Relaxed point defects in AgZnAlMgTe4 (I-4)

Each is one defect in a periodic cell, named by the atoms that it adds and removes. Nearby atoms may have rearranged, and its site needn't be the most stable one. Unless it was free, the lattice is the bulk crystal's, which may come from another functional.

One Te vacancy (Ag6Al6Mg6Te23Zn6, charge +2), relaxed in r2SCAN+rVV10:
47
Lattice="3.1519 -9.4558 -6.1307 3.1519 9.4558 -6.1307 9.4558 -3.1519 6.1307" pbc="T T T"
Al 6.263 -3.164 -9.252
Al 5.8 3.516 -8.754
Mg 9.841 -0.479 -8.745
Te 4.811 -4.705 -7.686
Te 4.838 1.453 -7.675
Te 7.643 -1.611 -7.65
Zn 6.705 -5.99 -6.538
Ag 9.388 -3.169 -6.159
Ag 3.208 3.155 -6.21
Ag 3.19 -3.091 -6.137
Zn 12.551 -0.005 -6.092
Ag 9.47 3.158 -6.059
Zn 6.345 0.009 -6.027
Zn 6.31 6.32 -6.04
Te 14.168 -4.835 -4.599
Te 10.961 -1.458 -4.629
Te 4.704 -1.424 -4.592
Te 7.923 1.46 -4.584
Te 4.706 4.847 -4.602
Te 7.857 -4.872 -4.547
Al 9.489 -6.348 -3.095
Mg 12.502 -3.183 -3.116
Mg 6.249 -3.126 -3.069
Al 3.131 0.047 -3.11
Mg 6.348 3.17 -3.081
Al 9.459 -0.001 -3.046
Te 8.016 -1.597 -1.558
Te 4.682 1.502 -1.558
Te 10.886 -10.968 -1.545
Te 8 -7.82 -1.503
Te 4.596 -4.759 -1.465
Te 10.89 -4.782 -1.534
Te 1.791 -1.575 -1.541
Te 10.922 1.575 -1.542
Te 8.011 4.774 -1.529
Ag 12.314 5.965 -0.417
Zn 9.477 -3.15 -0.027
Ag 6.41 -0.004 -0.007
Zn 9.465 3.169 -0.03
Te 11.046 -7.974 1.478
Te 7.902 -4.58 1.514
Te 4.832 -1.706 1.49
Te 11.066 -1.674 1.466
Te 7.902 1.715 1.501
Mg 9.467 -0.022 3.001
Mg 9.449 -6.259 3.063
Al 6.349 -3.169 3.061

One Te vacancy (Ag6Al6Mg6Te23Zn6, charge -2), relaxed in r2SCAN+rVV10:
47
Lattice="3.1519 -9.4558 -6.1307 3.1519 9.4558 -6.1307 9.4558 -3.1519 6.1307" pbc="T T T"
Al 6.301 -3.098 -9.173
Al 6.621 2.675 -9.096
Te 7.806 -1.44 -7.786
Te 4.942 -4.774 -7.662
Te 4.699 1.579 -7.519
Zn 6.228 -0.069 -6.164
Zn 5.868 -7.076 -6.13
Ag 9.229 -3.207 -6.106
Ag 3.923 -8.714 -5.823
Te 7.677 -5.118 -4.719
Te 14.412 -4.644 -4.69
Te 7.905 1.414 -4.651
Te 4.705 -1.596 -4.636
Te 10.964 -1.511 -4.629
Te 4.746 4.937 -4.596
Mg 5.572 -8.685 -3.449
Al 9.372 -6.324 -3.117
Mg 6.308 -3.308 -3.076
Mg 12.628 -3.179 -3.06
Al 3.216 -0.082 -3.096
Al 9.447 -0.019 -3.076
Mg 6.354 3.184 -3.127
Te 7.908 -7.946 -1.665
Te 4.706 1.506 -1.658
Te 10.894 -4.819 -1.558
Te 8.005 -1.623 -1.557
Te 10.898 1.604 -1.561
Te 4.552 -4.72 -1.471
Te 1.688 -1.49 -1.484
Te 7.995 4.825 -1.529
Te 11.022 -11.067 -1.433
Ag 6.351 -6.286 -0.056
Zn 9.439 -9.451 -0.019
Ag 12.544 -6.481 -0.026
Zn 9.474 -3.196 -0.006
Zn 3.257 -3.017 0.043
Ag 6.34 -0.024 0.025
Zn 9.553 3.317 -0.002
Ag 12.52 0.096 0.112
Te 7.934 1.783 1.488
Te 11.171 -8.257 1.611
Te 7.888 -4.615 1.574
Te 11.031 -1.743 1.566
Te 4.684 -1.516 1.673
Mg 9.615 -6.379 3.033
Al 6.326 -3.048 3.074
Mg 9.464 0.051 3.083

One Te vacancy (Ag6Al6Mg6Te23Zn6, charge +1, atomic moments summing to 0.4 μB), relaxed in r2SCAN+rVV10:
47
Lattice="3.1519 -9.4558 -6.1307 3.1519 9.4558 -6.1307 9.4558 -3.1519 6.1307" pbc="T T T"
Al 6.266 -3.188 -9.258
Mg 9.834 -0.516 -8.682
Al 5.263 3.959 -8.249
Te 5.008 1.37 -7.871
Te 4.792 -4.706 -7.689
Te 7.625 -1.652 -7.621
Zn 6.704 -5.97 -6.545
Ag 3.367 3.134 -6.424
Ag 9.426 -3.177 -6.174
Ag 3.161 -3.067 -6.145
Zn 12.583 0.066 -6.061
Zn 6.274 0.017 -6.041
Ag 9.479 3.199 -6.024
Te 7.863 -4.858 -4.551
Te 14.15 -4.864 -4.605
Te 4.704 -1.445 -4.568
Te 10.976 -1.448 -4.64
Te 7.91 1.446 -4.612
Te 4.715 4.854 -4.63
Al 9.465 -6.354 -3.088
Mg 12.511 -3.17 -3.093
Al 9.434 -0.015 -3.067
Al 3.121 0.052 -3.125
Mg 6.346 3.171 -3.113
Mg 6.211 -3.168 -3.016
Te 8.003 -1.605 -1.556
Te 4.679 1.517 -1.57
Te 10.898 1.564 -1.579
Te 10.883 -10.974 -1.527
Te 7.974 -7.816 -1.495
Te 4.597 -4.813 -1.49
Te 10.865 -4.767 -1.546
Te 1.799 -1.572 -1.549
Te 8.026 4.747 -1.545
Ag 12.317 5.951 -0.406
Zn 3.248 -3.163 0.03
Zn 9.49 -3.124 -0.004
Ag 6.386 -0.012 -0.01
Zn 9.458 3.128 -0.031
Te 11.139 -1.617 1.403
Te 11.158 -8.047 1.459
Te 4.826 -1.705 1.525
Te 7.886 1.694 1.517
Te 7.958 -4.586 1.554
Mg 9.552 -6.358 3.005
Mg 9.476 -0.059 2.996
Al 6.375 -3.173 3.063

One Zn vacancy (Ag6Al6Mg6Te24Zn5, charge -2), relaxed in r2SCAN+rVV10:
47
Lattice="3.1519 -9.4558 -6.1307 3.1519 9.4558 -6.1307 9.4558 -3.1519 6.1307" pbc="T T T"
Ag 6.285 0.013 -12.208
Al 6.417 -3.149 -9.168
Al 6.221 3.14 -9.173
Mg 9.361 -0.081 -9.128
Te 4.858 -4.697 -7.668
Te 7.616 -1.528 -7.588
Te 5.018 1.514 -7.604
Ag 9.417 -3.083 -6.237
Ag 3.22 3.053 -6.234
Zn 6.298 -6.299 -6.131
Ag 3.233 -3.067 -6.052
Zn 12.574 0.018 -6.125
Zn 6.314 6.255 -6.134
Ag 9.38 3.101 -6.032
Te 4.789 -1.287 -4.674
Te 7.827 1.289 -4.692
Te 4.718 -7.729 -4.578
Te 14.205 -4.874 -4.555
Te 7.897 -4.82 -4.614
Te 11.02 -1.456 -4.591
Te 4.732 4.788 -4.615
Al 9.435 -6.283 -3.066
Mg 6.211 -3.067 -3.149
Al 3.177 -0.088 -3.09
Al 9.432 0.076 -3.11
Mg 6.398 3.044 -3.146
Mg 12.605 3.146 -3.059
Al 9.449 6.297 -3.068
Mg 12.694 -3.051 -3.003
Te 4.621 -4.743 -1.563
Te 8.016 -1.566 -1.567
Te 10.898 -11.038 -1.53
Te 7.972 -7.854 -1.542
Te 10.926 -4.735 -1.545
Te 1.679 -1.568 -1.492
Te 10.923 1.55 -1.503
Te 4.581 1.568 -1.55
Te 8.002 4.724 -1.537
Zn 9.467 -3.131 -0.022
Ag 6.3 -0.005 -0.039
Zn 9.485 3.17 0.011
Te 11.049 -7.968 1.489
Te 7.865 -4.596 1.518
Te 4.732 -1.697 1.535
Te 11.052 -1.708 1.539
Te 7.853 1.711 1.525
Mg 9.472 0.007 3.061

One Al vacancy (Ag6Al5Mg6Te24Zn6, charge -3), relaxed in r2SCAN+rVV10:
47
Lattice="3.1519 -9.4558 -6.1307 3.1519 9.4558 -6.1307 9.4558 -3.1519 6.1307" pbc="T T T"
Al 6.31 -3.167 -9.202
Te 4.965 1.634 -7.767
Te 7.743 -1.583 -7.673
Te 4.876 -4.704 -7.625
Zn 6.133 0.016 -6.196
Ag 3.225 3.034 -6.215
Ag 3.28 -9.384 -6.056
Zn 6.268 -6.462 -6.081
Ag 9.454 -3.126 -6.129
Te 7.908 1.414 -4.663
Te 4.709 4.877 -4.655
Te 7.884 -4.85 -4.627
Te 14.203 -4.83 -4.596
Te 4.715 -1.512 -4.573
Te 11.035 -1.434 -4.602
Te 4.652 -7.621 -4.509
Mg 6.198 -9.382 -3.193
Mg 6.325 3.155 -3.167
Al 9.414 -6.285 -3.063
Al 3.159 -0.047 -3.065
Al 9.46 0.007 -3.082
Mg 12.669 -3.075 -2.956
Mg 6.237 -3.252 -2.937
Te 7.944 -7.853 -1.572
Te 4.478 -4.822 -1.643
Te 4.647 1.562 -1.593
Te 10.88 -11.033 -1.458
Te 10.904 -4.743 -1.538
Te 1.7 -1.57 -1.523
Te 8.02 -1.571 -1.531
Te 10.92 1.561 -1.53
Te 8.005 4.734 -1.546
Ag 6.239 -6.176 -0.079
Zn 3.305 -3.2 -0.089
Zn 9.467 -3.16 0.025
Ag 6.305 -0.004 0.005
Zn 9.484 3.155 0.008
Zn 9.467 -9.259 0.059
Ag 12.481 -6.381 0.091
Te 11.083 -8.119 1.647
Te 7.861 -4.595 1.558
Te 4.74 -1.688 1.565
Te 11.048 -1.691 1.56
Te 7.876 1.708 1.559
Mg 9.539 -6.36 2.964
Al 6.326 -3.114 3.088
Mg 9.457 -0.007 3.147

One Al vacancy (Ag6Al5Mg6Te24Zn6, charge -2, atomic moments summing to 0.6 μB), relaxed in r2SCAN+rVV10:
47
Lattice="3.1519 -9.4558 -6.1307 3.1519 9.4558 -6.1307 9.4558 -3.1519 6.1307" pbc="T T T"
Al 6.318 -3.163 -9.22
Te 4.989 1.646 -7.815
Te 7.732 -1.576 -7.673
Te 4.886 -4.7 -7.644
Zn 6.134 0.027 -6.194
Ag 3.242 3.006 -6.232
Ag 3.237 -9.411 -6.099
Zn 6.267 -6.42 -6.084
Ag 9.44 -3.131 -6.139
Te 7.899 1.422 -4.666
Te 4.709 4.865 -4.663
Te 4.631 -7.65 -4.56
Te 7.885 -4.85 -4.61
Te 14.198 -4.828 -4.595
Te 4.716 -1.497 -4.574
Te 11.023 -1.455 -4.593
Mg 6.315 3.154 -3.153
Mg 6.198 -9.368 -3.138
Al 9.426 -6.294 -3.059
Al 3.163 -0.031 -3.061
Al 9.455 0.01 -3.083
Mg 6.256 -3.23 -2.942
Mg 12.665 -3.089 -2.945
Te 4.462 -4.792 -1.668
Te 4.637 1.566 -1.567
Te 10.878 -11.035 -1.485
Te 7.959 -7.842 -1.53
Te 10.899 -4.749 -1.519
Te 1.721 -1.575 -1.509
Te 8.028 -1.569 -1.527
Te 10.919 1.547 -1.516
Te 7.996 4.73 -1.539
Ag 6.214 -6.173 -0.089
Ag 12.528 -6.362 0.049
Zn 3.308 -3.198 -0.042
Zn 9.463 -3.161 0.038
Ag 6.313 -0.007 -0.001
Zn 9.479 3.16 0.016
Zn 9.475 -9.332 0.083
Te 11.118 -8.088 1.608
Te 7.855 -4.612 1.553
Te 4.736 -1.666 1.576
Te 11.055 -1.694 1.554
Te 7.873 1.706 1.556
Mg 9.53 -6.368 3.025
Al 6.307 -3.128 3.086
Mg 9.463 -0.001 3.128

One interstitial Te atom (Ag6Al6Mg6Te25Zn6, charge -2), loosely relaxed in r2SCAN+rVV10:
49
Lattice="3.1519 -9.4558 -6.1307 3.1519 9.4558 -6.1307 9.4558 -3.1519 6.1307" pbc="T T T"
Al 6.362 -3.209 -9.602
Al 6.253 3.183 -9.21
Te 7.661 -1.612 -7.894
Te 4.939 -4.651 -7.768
Te 4.678 1.8 -7.621
Zn 5.987 -0.158 -6.509
Zn 6.357 -6.305 -6.283
Ag 9.251 -3.113 -6.299
Ag 15.73 -3.113 -6.078
Ag 9.403 3.141 -6.016
Zn 6.342 6.197 -5.942
Ag 3.664 3 -5.415
Te 7.689 1.128 -5.059
Te 11.001 -1.561 -4.815
Te 7.89 -4.873 -4.664
Te 4.629 -1.533 -4.665
Te 4.738 -7.65 -4.628
Te 14.131 -4.231 -4.095
Te 5.441 4.605 -4.09
Al 9.172 -0.338 -3.516
Mg 6.299 -9.424 -3.106
Al 9.424 -6.33 -3.094
Mg 6.21 -3.259 -3.147
Al 3.174 -0.082 -2.999
Mg 12.244 -2.877 -2.789
Mg 7.213 2.768 -2.844
Mg 12.364 3.003 -2.562
Te 9.892 1.656 -2.211
Te 11.027 -10.903 -1.563
Te 7.928 -1.732 -1.62
Te 4.719 1.559 -1.627
Te 7.974 -7.843 -1.518
Te 4.584 -4.77 -1.519
Te 10.817 -4.823 -1.449
Te 1.744 -1.595 -1.38
Te 8.17 4.937 -1.314
Ag 6.43 0.05 -0.067
Zn 9.493 -9.411 -0.011
Ag 12.559 -6.487 -0.007
Zn 9.358 -3.234 0.054
Te 11.882 2.294 0.267
Zn 9.66 3.68 0.453
Te 4.849 -1.619 1.523
Te 7.924 1.854 1.479
Te 11.054 -1.807 1.554
Te 10.878 -7.937 1.685
Te 7.865 -4.644 1.677
Mg 9.55 0.113 2.946
Al 6.357 -3.051 3.131

One interstitial Te atom (Ag6Al6Mg6Te25Zn6, charge -1, atomic moments summing to 0.5 μB), loosely relaxed in r2SCAN+rVV10:
49
Lattice="3.1519 -9.4558 -6.1307 3.1519 9.4558 -6.1307 9.4558 -3.1519 6.1307" pbc="T T T"
Al 6.268 -3.241 -9.583
Mg 9.433 0.008 -9.206
Te 7.636 -1.635 -7.869
Te 4.897 -4.672 -7.763
Te 4.768 1.754 -7.625
Zn 6.067 -0.156 -6.423
Zn 6.343 -6.276 -6.247
Ag 9.258 -3.067 -6.25
Ag 3.17 -9.385 -6.113
Ag 9.439 3.153 -6.033
Zn 6.361 6.258 -5.998
Ag 3.661 2.927 -5.46
Te 7.757 1.173 -4.944
Te 11.052 -1.583 -4.751
Te 4.755 -7.656 -4.615
Te 7.897 -4.86 -4.647
Te 4.662 -1.526 -4.638
Te 14.173 -4.319 -4.217
Te 5.29 4.717 -4.179
Al 9.232 -0.379 -3.418
Al 3.14 -6.263 -3.073
Al 9.414 -6.33 -3.08
Mg 6.243 -3.243 -3.113
Al 3.19 -0.072 -3.007
Mg 12.36 -2.948 -2.774
Mg 6.958 2.821 -2.828
Mg 12.466 3.057 -2.649
Te 9.914 1.787 -2.31
Te 10.989 -10.933 -1.55
Te 7.947 -1.707 -1.558
Te 4.689 1.566 -1.586
Te 7.974 -7.86 -1.508
Te 4.603 -4.759 -1.496
Te 10.834 -4.825 -1.455
Te 1.762 -1.57 -1.396
Te 8.084 4.938 -1.367
Zn 9.49 -9.414 0.005
Ag 12.572 -6.45 0.011
Ag 6.417 0.062 -0.038
Zn 9.401 -3.232 0.059
Te 11.755 2.132 0.056
Zn 9.564 3.648 0.391
Te 4.836 -1.615 1.529
Te 7.916 1.84 1.499
Te 11.058 -1.809 1.576
Te 10.919 -7.95 1.672
Te 7.886 -4.623 1.66
Mg 9.512 0.071 2.969
Al 6.345 -3.065 3.11

One interstitial Ag atom (Ag7Al6Mg6Te24Zn6, charge +1), relaxed in r2SCAN+rVV10:
49
Lattice="3.1519 -9.4558 -6.1307 3.1519 9.4558 -6.1307 9.4558 -3.1519 6.1307" pbc="T T T"
Ag 6.424 -0.086 -12.141
Al 6.31 -3.154 -9.208
Mg 9.42 -0.005 -9.196
Al 6.295 3.132 -9.219
Te 4.87 -4.697 -7.656
Te 7.749 -1.598 -7.663
Te 4.856 1.593 -7.668
Zn 6.179 6.209 -6.276
Zn 6.332 -6.281 -6.154
Zn 6.286 -0.014 -6.153
Ag 3.169 -3.139 -6.138
Ag 9.441 -3.149 -6.127
Zn 12.599 -0.005 -6.093
Ag 3.159 3.133 -6.117
Ag 9.324 3.252 -6.01
Te 4.75 -7.722 -4.614
Te 14.183 -4.851 -4.591
Te 7.895 -4.843 -4.598
Te 11.001 -1.455 -4.606
Te 4.713 -1.441 -4.609
Te 7.874 1.416 -4.605
Te 4.712 4.84 -4.603
Ag 9.451 -9.458 -3.208
Al 9.468 -6.24 -3.051
Mg 6.318 -3.118 -3.077
Mg 12.598 -3.135 -3.059
Al 3.17 0.011 -3.077
Al 9.446 -0.008 -3.067
Mg 6.298 3.124 -3.074
Al 9.438 6.265 -3.077
Te 4.6 -4.741 -1.587
Te 1.674 -1.559 -1.591
Te 10.948 1.534 -1.564
Te 10.945 -11.127 -1.466
Te 7.956 -7.784 -1.465
Te 10.916 -4.716 -1.502
Te 7.993 -1.535 -1.504
Te 4.613 1.548 -1.51
Te 7.977 4.742 -1.538
Zn 9.578 3.225 -0.149
Zn 9.462 -3.117 -0.005
Ag 6.305 0.014 0.073
Te 11.071 -8.013 1.491
Te 7.88 -4.579 1.516
Te 4.648 -1.81 1.484
Te 11.045 -1.692 1.541
Te 7.956 1.826 1.514
Mg 9.457 -6.326 3.006
Mg 9.493 0.013 3.082

One interstitial Mg atom (Ag6Al6Mg7Te24Zn6, charge +1, atomic moments summing to 0.4 μB), loosely relaxed in r2SCAN+rVV10:
49
Lattice="3.1519 -9.4558 -6.1307 3.1519 9.4558 -6.1307 9.4558 -3.1519 6.1307" pbc="T T T"
Ag 6.379 -0.07 -12.133
Al 6.332 -3.134 -9.211
Mg 9.193 0.074 -9.202
Te 4.873 1.601 -7.672
Te 4.915 -4.659 -7.628
Te 7.725 -1.607 -7.606
Ag 9.53 -3.155 -6.176
Ag 3.177 -3.111 -6.157
Zn 6.352 -6.279 -6.127
Zn 6.255 -0.014 -6.126
Ag 3.21 3.126 -6.084
Ag 9.314 3.143 -6.092
Zn 12.66 0.036 -5.991
Te 4.669 -7.644 -4.64
Te 14.164 -4.875 -4.595
Te 7.922 -4.808 -4.613
Te 4.699 -1.446 -4.581
Te 11.003 -1.428 -4.599
Te 7.869 1.39 -4.597
Te 4.744 4.88 -4.606
Mg 9.422 -9.571 -3.248
Al 3.129 -6.262 -3.071
Mg 6.313 -3.123 -3.057
Mg 12.624 -3.105 -3.085
Al 3.147 0.01 -3.073
Mg 6.319 3.142 -3.081
Al 9.471 -6.185 -3.048
Al 9.422 -0.034 -3.036
Mg 12.625 3.063 -3.029
Te 8 -7.861 -1.564
Te 1.632 -1.516 -1.585
Te 8.044 4.735 -1.591
Te 4.599 -4.709 -1.543
Te 10.955 -4.691 -1.537
Te 7.982 -1.57 -1.454
Te 10.925 1.475 -1.503
Te 4.595 1.587 -1.548
Te 10.933 -11.024 -1.449
Zn 3.014 -3.167 -0.16
Zn 9.559 3.204 -0.151
Zn 9.46 -3.187 0.021
Ag 6.234 0.008 0.007
Te 8.035 -4.874 1.41
Te 11.095 -7.927 1.541
Te 11.046 -1.706 1.523
Te 4.435 -1.583 1.518
Te 7.92 1.728 1.582
Al 6.406 -3.29 2.832
Mg 9.614 -0.017 3.168

Te in place of one Ag atom (Ag5Al6Mg6Te25Zn6, charge +3), loosely relaxed in r2SCAN+rVV10:
48
Lattice="3.1519 -9.4558 -6.1307 3.1519 9.4558 -6.1307 9.4558 -3.1519 6.1307" pbc="T T T"
Al 6.398 -3.188 -9.158
Mg 9.505 -0.076 -9.129
Al 6.2 3.199 -9.129
Te 4.841 -4.657 -7.663
Te 4.843 1.567 -7.651
Te 7.739 -1.572 -7.645
Zn 6.415 -6.206 -6.289
Ag 9.392 -3.172 -6.115
Ag 3.155 -3.099 -6.132
Zn 6.301 0.011 -6.103
Ag 9.459 3.142 -6.12
Te 3.152 9.448 -6.13
Zn 12.49 0.091 -5.983
Zn 6.41 6.192 -5.983
Te 4.833 -7.613 -4.551
Te 7.852 -4.868 -4.571
Te 10.955 -1.469 -4.611
Te 4.711 -1.445 -4.601
Te 7.898 1.453 -4.621
Te 4.694 4.813 -4.616
Te 14.059 -4.981 -4.546
Al 9.464 -6.294 -3.07
Mg 6.299 -3.114 -3.054
Al 9.413 -0.007 -3.073
Al 3.212 0.072 -3.117
Mg 6.316 3.131 -3.088
Mg 12.527 3.09 -3.12
Al 9.423 6.227 -3.11
Mg 12.515 -3.073 -3.005
Te 10.769 -10.878 -1.586
Te 1.866 -1.721 -1.585
Te 8.012 -7.863 -1.541
Te 4.61 -4.752 -1.542
Te 10.896 -4.752 -1.527
Te 8 -1.562 -1.525
Te 4.644 1.541 -1.516
Te 10.913 1.511 -1.542
Te 7.958 4.771 -1.53
Zn 9.369 3.068 -0.176
Zn 9.448 -3.15 -0.039
Ag 6.358 0.005 0.005
Ag 12.586 -0.041 0
Te 11.069 -7.974 1.503
Te 7.88 -4.595 1.512
Te 4.785 -1.679 1.527
Te 11.027 -1.73 1.525
Te 7.887 1.733 1.525
Mg 9.546 0.065 2.989

Te in place of one Ag atom (Ag5Al6Mg6Te25Zn6, charge +1), loosely relaxed in r2SCAN+rVV10:
48
Lattice="3.1519 -9.4558 -6.1307 3.1519 9.4558 -6.1307 9.4558 -3.1519 6.1307" pbc="T T T"
Al 6.255 -3.168 -9.196
Mg 9.431 -0.114 -9.173
Al 6.154 3.157 -9.157
Te 7.74 -1.639 -7.651
Te 4.824 1.521 -7.663
Te 4.849 -4.71 -7.619
Zn 6.429 -6.192 -6.176
Ag 3.155 -3.135 -6.11
Ag 9.485 -3.135 -6.136
Zn 6.346 -0.005 -6.143
Ag 9.398 3.197 -6.082
Zn 12.387 0.111 -5.979
Zn 6.304 6.152 -5.995
Te 14.287 -4.851 -4.644
Te 7.963 -4.834 -4.566
Te 4.769 -1.458 -4.628
Te 7.899 1.426 -4.584
Te 4.821 -7.6 -4.534
Te 10.993 -1.493 -4.516
Te 4.677 4.764 -4.539
Mg 12.631 -3.281 -3.089
Mg 6.303 -3.17 -3.065
Al 3.223 0.003 -3.12
Al 9.36 6.253 -3.074
Al 9.468 -6.357 -3.049
Al 9.42 -0.033 -3.015
Mg 6.325 3.103 -3.018
Mg 12.499 3.103 -3.048
Te 10.575 -10.73 -1.703
Te 4.548 -4.769 -1.56
Te 1.865 -1.726 -1.618
Te 7.881 -7.839 -1.541
Te 10.888 -4.787 -1.512
Te 7.967 -1.592 -1.494
Te 4.605 1.527 -1.492
Te 10.86 1.532 -1.481
Te 8.008 4.71 -1.482
Te 0.412 0.645 -0.677
Zn 9.446 -3.182 -0.025
Ag 6.325 0.005 0.043
Ag 12.611 -0.03 -0.034
Zn 9.48 3.162 0.093
Te 10.998 -7.98 1.514
Te 11.066 -1.758 1.49
Te 4.708 -1.726 1.491
Te 7.851 -4.577 1.56
Te 7.896 1.682 1.556
Mg 9.561 -0.036 3.067

Te in place of one Ag atom (Ag5Al6Mg6Te25Zn6, charge +2, atomic moments summing to 0.6 μB), loosely relaxed in r2SCAN+rVV10:
48
Lattice="3.1519 -9.4558 -6.1307 3.1519 9.4558 -6.1307 9.4558 -3.1519 6.1307" pbc="T T T"
Al 6.277 3.175 -9.192
Al 6.425 -3.175 -9.13
Te 4.871 -4.656 -7.644
Te 7.791 -1.546 -7.649
Te 4.877 1.61 -7.649
Zn 6.322 -6.284 -6.186
Ag 9.416 -3.17 -6.114
Ag 3.157 -3.098 -6.13
Zn 6.332 0.033 -6.127
Ag 9.483 3.166 -6.074
Zn 12.491 0.135 -5.988
Zn 6.44 6.154 -6.004
Te 4.705 -7.719 -4.642
Te 7.862 -4.866 -4.596
Te 4.753 -1.428 -4.629
Te 10.967 -1.441 -4.602
Te 7.9 1.473 -4.59
Te 4.704 4.816 -4.607
Te 14.029 -5.006 -4.451
Mg 6.311 -9.443 -3.079
Al 9.454 -6.28 -3.064
Mg 6.32 -3.118 -3.066
Al 9.428 0.012 -3.053
Al 3.253 0.068 -3.118
Mg 12.576 3.123 -3.076
Al 9.431 6.304 -3.084
Mg 12.539 -3.034 -2.986
Mg 6.332 3.163 -3.049
Te 10.755 -10.809 -1.594
Te 4.658 -4.774 -1.552
Te 1.973 -1.767 -1.639
Te 7.983 -7.834 -1.538
Te 10.899 -4.729 -1.524
Te 8.012 -1.559 -1.517
Te 10.913 1.543 -1.516
Te 4.635 1.575 -1.512
Te 8.01 4.783 -1.505
Te 12.289 5.92 -0.379
Zn 9.359 3.058 -0.081
Zn 9.452 -3.144 -0.004
Ag 6.304 -0.026 -0.017
Ag 12.584 -0.04 0.004
Te 11.071 -7.962 1.518
Te 4.747 -1.689 1.53
Te 7.827 1.685 1.532
Te 7.89 -4.569 1.565
Te 11.04 -1.723 1.551
Mg 9.552 0.088 3.012

Te in place of one Mg atom (Ag6Al6Mg5Te25Zn6, charge +2), relaxed in r2SCAN+rVV10:
48
Lattice="3.1519 -9.4558 -6.1307 3.1519 9.4558 -6.1307 9.4558 -3.1519 6.1307" pbc="T T T"
Al 6.236 -3.104 -9.142
Te 4.842 -4.73 -7.664
Te 7.768 -1.588 -7.671
Te 4.847 1.61 -7.67
Zn 6.238 -0.033 -6.201
Ag 3.15 -9.439 -6.129
Zn 6.261 -6.232 -6.07
Ag 3.155 -3.156 -6.137
Ag 9.41 -3.122 -6.079
Te 8.036 1.335 -4.722
Te 4.576 4.981 -4.75
Te 4.706 -7.753 -4.608
Te 7.904 -4.857 -4.585
Te 14.197 -4.834 -4.618
Te 4.734 -1.461 -4.616
Te 11.021 -1.436 -4.615
Al 3.119 -0.048 -3.151
Mg 6.298 -9.428 -3.07
Al 3.147 -6.298 -3.083
Mg 6.311 -3.158 -3.065
Mg 12.596 -3.15 -3.057
Te 6.305 3.137 -3.084
Al 9.457 -6.3 -3.04
Al 9.512 -0.064 -2.985
Te 10.874 -11.07 -1.496
Te 8.01 -7.878 -1.53
Te 4.613 -4.759 -1.543
Te 10.919 -4.748 -1.526
Te 8 -1.58 -1.514
Te 1.711 -1.528 -1.515
Te 10.903 1.599 -1.536
Te 4.51 1.436 -1.394
Te 8.075 4.843 -1.404
Zn 3.226 -3.12 -0.079
Zn 9.463 -9.43 0.008
Ag 6.35 -6.275 -0.04
Zn 9.469 -3.175 -0.017
Ag 12.551 -0.026 -0.044
Ag 6.343 -0.043 0.053
Zn 9.477 3.076 0.086
Te 11.054 -7.997 1.523
Te 7.883 -4.608 1.525
Te 4.715 -1.705 1.538
Te 11.027 -1.702 1.519
Te 7.851 1.685 1.564
Al 6.352 -3.112 2.998
Mg 9.488 -6.291 3.056
Mg 9.437 -0.035 3.086

Te in place of one Mg atom (Ag6Al6Mg5Te25Zn6, charge +1, atomic moments summing to 0.6 μB), relaxed in r2SCAN+rVV10:
48
Lattice="3.1519 -9.4558 -6.1307 3.1519 9.4558 -6.1307 9.4558 -3.1519 6.1307" pbc="T T T"
Al 6.203 -3.029 -9.154
Al 6.3 3.161 -9.172
Te 4.841 -4.702 -7.676
Te 7.767 -1.583 -7.659
Te 4.884 1.605 -7.609
Ag 3.156 -9.408 -6.129
Zn 6.244 -6.197 -6.052
Ag 3.168 -3.144 -6.113
Ag 9.484 -3.144 -6.144
Zn 6.326 -0.024 -6.134
Te 8.127 1.291 -4.695
Te 4.525 5.097 -4.721
Te 4.713 -7.737 -4.579
Te 7.926 -4.832 -4.602
Te 14.151 -4.778 -4.634
Te 11.075 -1.478 -4.621
Te 4.74 -1.443 -4.586
Te 5.92 2.807 -3.387
Mg 6.312 -9.438 -3.058
Al 9.467 -6.302 -3.06
Mg 6.309 -3.171 -3.057
Al 3.076 -0.082 -3.104
Mg 12.599 3.117 -3.058
Mg 12.618 -3.133 -3.013
Al 9.563 -0.096 -3
Te 7.999 4.775 -1.558
Te 10.921 -11.016 -1.53
Te 8.026 -7.866 -1.529
Te 10.919 -4.754 -1.518
Te 4.613 -4.748 -1.502
Te 1.664 -1.579 -1.506
Te 8.023 -1.599 -1.523
Te 10.899 1.563 -1.502
Te 4.442 1.397 -1.356
Zn 9.489 -9.434 0.007
Ag 6.373 -6.262 -0.014
Zn 9.474 -3.183 0.006
Zn 3.227 -3.092 -0.028
Ag 6.386 -0.037 0.041
Ag 12.603 -0.001 0.006
Zn 9.433 3.191 -0.028
Te 11.066 -7.998 1.545
Te 4.761 -1.685 1.55
Te 11.053 -1.704 1.519
Te 7.878 1.736 1.516
Te 7.895 -4.596 1.557
Mg 9.453 0.01 3.034
Al 6.339 -3.137 3.072
